Relaxed point defects in PdAuHf4 (P4/mmm)

Each is one defect in a periodic cell, named by the atoms that it adds and removes. Nearby atoms may have rearranged, and its site needn't be the most stable one. Unless it was free, the lattice is the bulk crystal's, which may come from another functional.

One Hf vacancy (Au9Hf35Pd9), relaxed in r2SCAN:
53
Lattice="9.7421 0 0 0 9.7421 0 0 0 11.2596" pbc="T T T"
Pd 6.495 0.016 0.021
Pd 6.495 3.232 0.021
Pd 0.016 6.495 0.021
Pd 3.232 6.495 0.021
Pd 6.495 6.495 0.01
Hf 4.849 1.624 1.677
Hf 8.141 1.624 1.677
Hf 1.624 4.849 1.677
Hf 1.624 8.141 1.677
Hf 4.876 4.876 1.755
Hf 8.114 4.876 1.755
Hf 4.876 8.114 1.755
Hf 8.114 8.114 1.755
Hf 0.022 0.022 3.71
Hf 3.226 0.022 3.71
Hf 6.495 0.032 3.749
Hf 0.022 3.226 3.71
Hf 3.226 3.226 3.71
Hf 6.495 3.215 3.749
Hf 0.032 6.495 3.749
Hf 3.215 6.495 3.749
Hf 6.495 6.495 3.8
Au 1.624 1.624 5.561
Au 4.816 4.816 5.577
Au 8.174 4.816 5.577
Au 4.816 8.174 5.577
Au 8.174 8.174 5.577
Au 4.834 1.624 5.68
Au 8.156 1.624 5.68
Au 1.624 4.834 5.68
Au 1.624 8.156 5.68
Hf 6.495 6.495 7.443
Hf 6.495 3.257 7.482
Hf 3.257 6.495 7.482
Hf 9.732 6.495 7.482
Hf 6.495 9.732 7.482
Hf 0.019 0.019 7.552
Hf 3.228 0.019 7.552
Hf 0.019 3.228 7.552
Hf 3.228 3.228 7.552
Hf 4.885 1.624 9.536
Hf 8.105 1.624 9.536
Hf 1.624 4.885 9.536
Hf 4.881 4.881 9.526
Hf 8.109 4.881 9.526
Hf 1.624 8.105 9.536
Hf 4.881 8.109 9.526
Hf 8.109 8.109 9.526
Hf 1.624 1.624 9.688
Pd 3.309 3.309 11.198
Pd 9.681 3.309 11.198
Pd 3.309 9.681 11.198
Pd 9.681 9.681 11.198

One Pd vacancy (Au9Hf36Pd8), relaxed in r2SCAN:
53
Lattice="9.7421 0 0 0 9.7421 0 0 0 11.2596" pbc="T T T"
Pd 3.282 0 0
Pd 6.46 0 0
Pd 3.24 3.24 0
Pd 6.502 3.24 0
Pd 0 3.282 0
Pd 0 6.46 0
Pd 3.24 6.502 0
Pd 6.502 6.502 0
Hf 1.595 1.595 1.708
Hf 4.871 1.626 1.728
Hf 8.147 1.595 1.708
Hf 1.626 4.871 1.728
Hf 4.871 4.871 1.712
Hf 8.116 4.871 1.728
Hf 1.595 8.147 1.708
Hf 4.871 8.116 1.728
Hf 8.147 8.147 1.708
Hf 3.245 0 3.749
Hf 6.497 0 3.749
Hf 0 3.245 3.749
Hf 3.241 3.241 3.74
Hf 6.501 3.241 3.74
Hf 0 6.497 3.749
Hf 3.241 6.501 3.74
Hf 6.501 6.501 3.74
Hf 0 0 3.775
Au 1.649 1.649 5.63
Au 4.871 1.63 5.63
Au 8.094 1.649 5.63
Au 1.63 4.871 5.63
Au 4.871 4.871 5.63
Au 8.112 4.871 5.63
Au 1.649 8.094 5.63
Au 4.871 8.112 5.63
Au 8.094 8.094 5.63
Hf 0 0 7.485
Hf 3.245 0 7.511
Hf 6.497 0 7.511
Hf 0 3.245 7.511
Hf 3.241 3.241 7.519
Hf 6.501 3.241 7.519
Hf 0 6.497 7.511
Hf 3.241 6.501 7.519
Hf 6.501 6.501 7.519
Hf 4.871 1.626 9.532
Hf 1.626 4.871 9.532
Hf 4.871 4.871 9.547
Hf 8.116 4.871 9.532
Hf 4.871 8.116 9.532
Hf 1.595 1.595 9.551
Hf 8.147 1.595 9.551
Hf 1.595 8.147 9.551
Hf 8.147 8.147 9.551

One Au vacancy (Au8Hf36Pd9), relaxed in r2SCAN:
53
Lattice="9.7421 0 0 0 9.7421 0 0 0 11.2596" pbc="T T T"
Pd 6.495 0.005 0
Pd 6.495 3.243 0
Pd 3.258 3.258 0
Pd 9.731 3.258 0
Pd 0.005 6.495 0
Pd 3.243 6.495 0
Pd 6.495 6.495 0
Pd 3.258 9.731 0
Pd 9.731 9.731 0
Hf 4.861 1.624 1.737
Hf 8.128 1.624 1.737
Hf 1.624 4.861 1.737
Hf 4.863 4.863 1.735
Hf 8.126 4.863 1.735
Hf 1.624 8.128 1.737
Hf 4.863 8.126 1.735
Hf 8.126 8.126 1.735
Hf 1.624 1.624 1.751
Hf 6.495 6.495 3.749
Hf 0.024 0.024 3.794
Hf 3.224 0.024 3.794
Hf 6.495 0 3.753
Hf 0.024 3.224 3.794
Hf 3.224 3.224 3.794
Hf 6.495 3.248 3.753
Hf 0 6.495 3.753
Hf 3.248 6.495 3.753
Au 4.9 1.624 5.63
Au 8.089 1.624 5.63
Au 1.624 4.9 5.63
Au 4.88 4.88 5.63
Au 8.11 4.88 5.63
Au 1.624 8.089 5.63
Au 4.88 8.11 5.63
Au 8.11 8.11 5.63
Hf 0.024 0.024 7.466
Hf 3.224 0.024 7.466
Hf 6.495 0 7.507
Hf 0.024 3.224 7.466
Hf 3.224 3.224 7.466
Hf 6.495 3.248 7.507
Hf 0 6.495 7.507
Hf 3.248 6.495 7.507
Hf 6.495 6.495 7.511
Hf 1.624 1.624 9.509
Hf 4.861 1.624 9.522
Hf 8.128 1.624 9.522
Hf 1.624 4.861 9.522
Hf 4.863 4.863 9.525
Hf 8.126 4.863 9.525
Hf 1.624 8.128 9.522
Hf 4.863 8.126 9.525
Hf 8.126 8.126 9.525
